Relaxed structures: Ag9In4 with Pt on 7 of 36 Ag sites

The cell and atoms relaxed within their starting symmetry. The learned potential PET-MAD chose the sites of any additives.

The crystal (Ag29In16Pt7), relaxed in r2SCAN:
{"group": "Cm", "cell": {"a": 13.923, "b": 13.977, "c": 9.901, "beta": 90.26}, "sites": [["Ag", "2a", 0.0019, 0, 0.3586], ["Ag", "2a", 0.1069, 0, 0.1033], ["Ag", "2a", 0.1669, 0.5, 0.3203], ["Ag", "2a", 0.3196, 0.5, 0.8303], ["Ag", "2a", 0.334, 0, 0.3242], ["Ag", "2a", 0.3935, 0.5, 0.1095], ["Ag", "2a", 0.4996, 0.5, 0.6339], ["Ag", "4b", 0.0001, 0.1788, 0.1681], ["Ag", "4b", 0.1666, 0.3171, 0.1921], ["Ag", "4b", 0.1725, 0.1755, 0.9984], ["Ag", "4b", 0.1768, 0.3208, 0.5024], ["Ag", "4b", 0.1781, 0.339, 0.8087], ["Ag", "4b", 0.3177, 0.173, 0.8109], ["Ag", "4b", 0.3248, 0.3273, 0.0008], ["Ag", "4b", 0.326, 0.1725, 0.501], ["Ag", "4b", 0.3359, 0.1801, 0.1888], ["Ag", "4b", 0.4974, 0.1654, 0.676], ["Ag", "4b", 0.4996, 0.3967, 0.8905], ["In", "2a", 0.1229, 0.5, 0.6274], ["In", "2a", 0.1745, 0.5, 0.0254], ["In", "2a", 0.3238, 0, 0.0152], ["In", "2a", 0.362, 0, 0.6705], ["In", "4b", 0.0016, 0.3724, 0.3563], ["In", "4b", 0.1318, 0.1572, 0.6739], ["In", "4b", 0.1618, 0.1316, 0.3305], ["In", "4b", 0.3403, 0.3679, 0.333], ["In", "4b", 0.368, 0.3397, 0.6666], ["In", "4b", 0.4994, 0.1718, 0.9812], ["Pt", "2a", 0.0131, 0.5, 0.8498], ["Pt", "2a", 0.1856, 0, 0.8279], ["Pt", "2a", 0.1984, 0, 0.5294], ["Pt", "2a", 0.302, 0.5, 0.5331], ["Pt", "2a", 0.4947, 0, 0.1472], ["Pt", "4b", 0.0021, 0.1982, 0.4679]]}
